Relaxed structures from a DFT study of Al(CH3)2Cl adsorbed on Al/Ir-terminated IrAl(110)

They can include metastable forms and reference structures, such as a clean host or a free molecule. Learned potentials proposed many of the starting structures, and made any amorphous part.

A slab (Al33C2ClH6Ir32), relaxed in rev-vdW-DF2 with the first 32 atoms held:
74
Lattice="10.4141 0 0 -3.4714 9.8185 0 0 0 25" pbc="T T F"
Ir 0.868 1.227 6
Al 3.471 1.227 6
Ir 6.075 1.227 6
Al 8.678 1.227 6
Al 0 3.682 6
Ir 2.603 3.682 6
Al 5.207 3.682 6
Ir 7.81 3.682 6
Ir -0.868 6.136 6
Al 1.736 6.136 6
Ir 4.339 6.136 6
Al 6.943 6.136 6
Al -1.736 8.591 6
Ir 0.868 8.591 6
Al 3.471 8.591 6
Ir 6.075 8.591 6
Al 0 0 8.126
Ir 2.603 0 8.126
Al 5.207 0 8.126
Ir 7.81 0 8.126
Ir -0.868 2.455 8.126
Al 1.736 2.455 8.126
Ir 4.339 2.455 8.126
Al 6.943 2.455 8.126
Al -1.736 4.909 8.126
Ir 0.868 4.909 8.126
Al 3.471 4.909 8.126
Ir 6.075 4.909 8.126
Ir -2.603 7.364 8.126
Al 0 7.364 8.126
Ir 2.603 7.364 8.126
Al 5.207 7.364 8.126
Ir 0.872 1.221 10.197
Ir 6.073 1.228 10.193
Ir 2.603 3.68 10.197
Ir 7.797 3.69 10.198
Ir 4.352 6.133 10.211
Ir -0.906 6.162 10.22
Ir 0.859 8.597 10.189
Ir 6.112 8.556 10.239
Al 3.478 1.239 10.264
Al 8.684 1.231 10.255
Al 0.001 3.682 10.271
Al 5.198 3.674 10.257
Al 1.737 6.133 10.252
Al 6.938 6.142 10.326
Al -1.738 8.594 10.305
Al 3.48 8.59 10.271
Ir 2.632 0.045 12.269
Ir 7.819 0.035 12.255
Ir 9.547 2.444 12.271
Ir 4.352 2.471 12.278
Ir 0.88 4.921 12.266
Ir 6.073 4.91 12.336
Ir 2.58 7.355 12.252
Al -1.702 4.869 12.433
Al 0.023 7.363 12.448
Al -0.007 0.021 12.472
Al 5.23 0.013 12.5
Al 1.736 2.482 12.525
Al 3.48 4.915 12.536
Ir -2.572 7.405 12.531
Al 6.95 2.477 12.552
Al 5.13 7.409 12.648
Al 6.729 5.928 14.495
C -2.045 7.785 14.652
H -1.56 8.775 14.678
H -1.325 7.072 15.081
Cl 4.989 7.244 15.161
H 7.521 7.897 15.352
H 8.482 4.547 15.78
C 7.489 4.963 16.02
H 6.833 4.115 16.273
H 7.586 5.599 16.912

A slab (Al33C2ClH6Ir32), relaxed in rev-vdW-DF2 with the first 32 atoms held:
74
Lattice="10.4141 0 0 -3.4714 9.8185 0 0 0 25" pbc="T T F"
Ir 0.868 1.227 6
Al 3.471 1.227 6
Ir 6.075 1.227 6
Al 8.678 1.227 6
Al 0 3.682 6
Ir 2.603 3.682 6
Al 5.207 3.682 6
Ir 7.81 3.682 6
Ir -0.868 6.136 6
Al 1.736 6.136 6
Ir 4.339 6.136 6
Al 6.943 6.136 6
Al -1.736 8.591 6
Ir 0.868 8.591 6
Al 3.471 8.591 6
Ir 6.075 8.591 6
Al 0 0 8.126
Ir 2.603 0 8.126
Al 5.207 0 8.126
Ir 7.81 0 8.126
Ir -0.868 2.455 8.126
Al 1.736 2.455 8.126
Ir 4.339 2.455 8.126
Al 6.943 2.455 8.126
Al -1.736 4.909 8.126
Ir 0.868 4.909 8.126
Al 3.471 4.909 8.126
Ir 6.075 4.909 8.126
Ir -2.603 7.364 8.126
Al 0 7.364 8.126
Ir 2.603 7.364 8.126
Al 5.207 7.364 8.126
Ir 0.84 1.246 10.216
Ir 6.081 1.217 10.199
Ir 2.599 3.688 10.193
Ir 7.84 3.661 10.217
Ir -0.865 6.137 10.196
Ir 4.34 6.137 10.198
Ir 0.864 8.594 10.199
Ir 6.059 8.596 10.197
Al 3.468 1.228 10.264
Al 8.673 1.225 10.307
Al 0.005 3.694 10.299
Al 5.211 3.682 10.274
Al 1.74 6.147 10.265
Al 6.944 6.135 10.266
Al -1.738 8.595 10.274
Al 3.462 8.581 10.274
Ir 2.592 0.024 12.273
Ir 4.323 2.45 12.266
Ir 6.082 4.92 12.273
Ir 0.895 4.956 12.277
Ir 2.599 7.367 12.282
Ir 7.803 7.356 12.271
Ir 4.331 9.816 12.35
Ir 9.516 2.485 12.375
Al 5.203 0.003 12.537
Al 6.886 2.449 12.487
Al 1.749 2.481 12.471
Al -1.732 4.942 12.496
Al 3.494 4.92 12.528
Al -0.01 7.398 12.53
Al 5.2 7.37 12.544
Al 6.941 9.774 12.456
Cl -0.682 2.226 14.828
Al 8.076 0.483 14.864
H 6.319 2.432 15.274
H 6.469 8.559 15.465
H 5.647 0.848 15.694
C 6.57 1.453 15.717
H 4.849 7.958 15.889
C 5.492 8.855 15.879
H 6.828 1.635 16.775
H 5.651 9.165 16.926

A slab (Al33C2ClH6Ir32), relaxed in rev-vdW-DF2 with the first 32 atoms held:
74
Lattice="10.4141 0 0 -3.4714 9.8185 0 0 0 25" pbc="T T F"
Ir 0.868 1.227 6
Al 3.471 1.227 6
Ir 6.075 1.227 6
Al 8.678 1.227 6
Al 0 3.682 6
Ir 2.603 3.682 6
Al 5.207 3.682 6
Ir 7.81 3.682 6
Ir -0.868 6.136 6
Al 1.736 6.136 6
Ir 4.339 6.136 6
Al 6.943 6.136 6
Al -1.736 8.591 6
Ir 0.868 8.591 6
Al 3.471 8.591 6
Ir 6.075 8.591 6
Al 0 0 8.126
Ir 2.603 0 8.126
Al 5.207 0 8.126
Ir 7.81 0 8.126
Ir -0.868 2.455 8.126
Al 1.736 2.455 8.126
Ir 4.339 2.455 8.126
Al 6.943 2.455 8.126
Al -1.736 4.909 8.126
Ir 0.868 4.909 8.126
Al 3.471 4.909 8.126
Ir 6.075 4.909 8.126
Ir -2.603 7.364 8.126
Al 0 7.364 8.126
Ir 2.603 7.364 8.126
Al 5.207 7.364 8.126
Ir 0.867 1.225 10.197
Ir 6.062 1.235 10.198
Ir 2.617 3.679 10.211
Ir 7.773 3.707 10.22
Ir -0.877 6.142 10.189
Ir 4.376 6.101 10.239
Ir 0.866 8.592 10.193
Ir 6.08 8.585 10.197
Al 3.462 1.219 10.257
Al 8.679 1.227 10.27
Al 0.001 3.678 10.252
Al 5.203 3.687 10.327
Al 1.744 6.136 10.271
Al 6.941 6.14 10.306
Al -1.729 8.603 10.264
Al 3.477 8.595 10.255
Ir 2.616 0.016 12.278
Ir -0.856 2.466 12.266
Ir 4.336 2.455 12.336
Ir 0.845 4.899 12.252
Ir -2.575 7.41 12.27
Ir 2.613 7.399 12.255
Ir 4.34 9.807 12.27
Al 6.976 2.413 12.432
Al -1.712 4.908 12.447
Al 0 0.028 12.525
Al 1.744 2.46 12.537
Ir 6.107 4.949 12.532
Al 0.024 7.376 12.5
Al 5.201 7.385 12.473
Al 5.214 0.022 12.552
Al 3.394 4.955 12.65
Al 4.989 3.469 14.496
C 6.636 5.319 14.653
H 7.122 6.308 14.685
H 7.354 4.602 15.079
Cl 3.255 4.796 15.162
H 5.789 5.43 15.355
H 6.75 2.095 15.778
C 5.754 2.503 16.018
H 5.103 1.649 16.266
H 5.847 3.136 16.913

A slab (Al33C2ClH6Ir32), relaxed in rev-vdW-DF2 with the first 32 atoms held:
74
Lattice="10.4141 0 0 -3.4714 9.8185 0 0 0 25" pbc="T T F"
Ir 0.868 1.227 6
Al 3.471 1.227 6
Ir 6.075 1.227 6
Al 8.678 1.227 6
Al 0 3.682 6
Ir 2.603 3.682 6
Al 5.207 3.682 6
Ir 7.81 3.682 6
Ir -0.868 6.136 6
Al 1.736 6.136 6
Ir 4.339 6.136 6
Al 6.943 6.136 6
Al -1.736 8.591 6
Ir 0.868 8.591 6
Al 3.471 8.591 6
Ir 6.075 8.591 6
Al 0 0 8.126
Ir 2.603 0 8.126
Al 5.207 0 8.126
Ir 7.81 0 8.126
Ir -0.868 2.455 8.126
Al 1.736 2.455 8.126
Ir 4.339 2.455 8.126
Al 6.943 2.455 8.126
Al -1.736 4.909 8.126
Ir 0.868 4.909 8.126
Al 3.471 4.909 8.126
Ir 6.075 4.909 8.126
Ir -2.603 7.364 8.126
Al 0 7.364 8.126
Ir 2.603 7.364 8.126
Al 5.207 7.364 8.126
Ir 0.855 1.231 10.198
Ir 6.074 1.229 10.198
Ir 2.573 3.703 10.216
Ir 7.819 3.67 10.197
Ir -0.839 6.116 10.216
Ir 4.338 6.141 10.195
Ir 0.874 8.59 10.194
Ir 6.078 8.589 10.198
Al 3.47 1.231 10.274
Al 8.671 1.216 10.275
Al -0.003 3.676 10.308
Al 5.204 3.682 10.265
Al 1.744 6.147 10.3
Al 6.947 6.136 10.274
Al -1.734 8.588 10.264
Al 3.478 8.6 10.265
Ir 4.342 2.47 12.273
Ir 6.066 4.901 12.27
Ir -2.583 7.366 12.273
Ir 2.637 7.408 12.277
Ir -0.869 9.804 12.268
Ir 4.341 9.817 12.283
Ir 9.544 2.448 12.351
Ir 0.885 4.905 12.378
Al 0 -0.001 12.54
Al 5.206 0.028 12.529
Al 1.745 2.403 12.473
Al 6.947 2.452 12.543
Al 3.496 4.928 12.488
Al 8.632 4.896 12.461
Al 0.016 7.388 12.478
Al 5.239 7.369 12.53
Cl 0.732 4.913 14.845
Al -0.541 2.876 14.872
H 1.734 1.613 15.336
H 7.727 4.301 15.407
H 0.334 0.611 15.757
C 0.723 1.644 15.773
H 7.498 2.591 15.828
C 8.229 3.418 15.833
H 0.83 1.945 16.83
H 8.468 3.645 16.886

A slab (Al33C2ClH6Ir32), relaxed in rev-vdW-DF2 with the first 32 atoms held:
74
Lattice="10.4141 0 0 -3.4714 9.8185 0 0 0 25" pbc="T T F"
Ir 0.868 1.227 6
Al 3.471 1.227 6
Ir 6.075 1.227 6
Al 8.678 1.227 6
Al 0 3.682 6
Ir 2.603 3.682 6
Al 5.207 3.682 6
Ir 7.81 3.682 6
Ir -0.868 6.136 6
Al 1.736 6.136 6
Ir 4.339 6.136 6
Al 6.943 6.136 6
Al -1.736 8.591 6
Ir 0.868 8.591 6
Al 3.471 8.591 6
Ir 6.075 8.591 6
Al 0 0 8.126
Ir 2.603 0 8.126
Al 5.207 0 8.126
Ir 7.81 0 8.126
Ir -0.868 2.455 8.126
Al 1.736 2.455 8.126
Ir 4.339 2.455 8.126
Al 6.943 2.455 8.126
Al -1.736 4.909 8.126
Ir 0.868 4.909 8.126
Al 3.471 4.909 8.126
Ir 6.075 4.909 8.126
Ir -2.603 7.364 8.126
Al 0 7.364 8.126
Ir 2.603 7.364 8.126
Al 5.207 7.364 8.126
Ir 0.896 1.208 10.201
Ir 6.08 1.225 10.203
Ir 2.607 3.679 10.206
Ir 7.813 3.68 10.191
Ir -0.866 6.127 10.195
Ir 4.31 6.152 10.213
Ir 0.876 8.592 10.217
Ir 6.082 8.587 10.197
Al 3.48 1.232 10.291
Al 8.702 1.241 10.262
Al 0.004 3.666 10.261
Al 5.209 3.688 10.266
Al 1.734 6.132 10.3
Al 6.934 6.127 10.271
Al -1.736 8.581 10.274
Al 3.474 8.6 10.272
Ir 7.867 0.027 12.245
Ir -0.842 2.461 12.28
Ir 4.376 2.474 12.281
Ir 0.845 4.861 12.281
Ir 6.079 4.891 12.276
Ir 7.806 7.334 12.27
Ir 2.705 7.353 12.321
Ir -0.849 9.774 12.342
Al -0.001 7.321 12.408
Al 0.046 0.019 12.532
Al 5.211 0.031 12.509
Al 1.753 2.405 12.536
Al 6.984 2.471 12.534
Al 3.471 4.895 12.526
Al 5.257 7.348 12.5
Al 8.659 4.876 12.551
Cl 2.108 8.449 14.541
Al -0.457 9.429 14.813
H 4.26 1.827 15.366
H -0.727 6.886 15.364
H -2.239 7.758 15.655
C -1.143 7.83 15.753
C 3.515 1.196 15.878
H 2.625 1.827 16.048
H -0.898 7.881 16.828
H 3.912 0.913 16.866
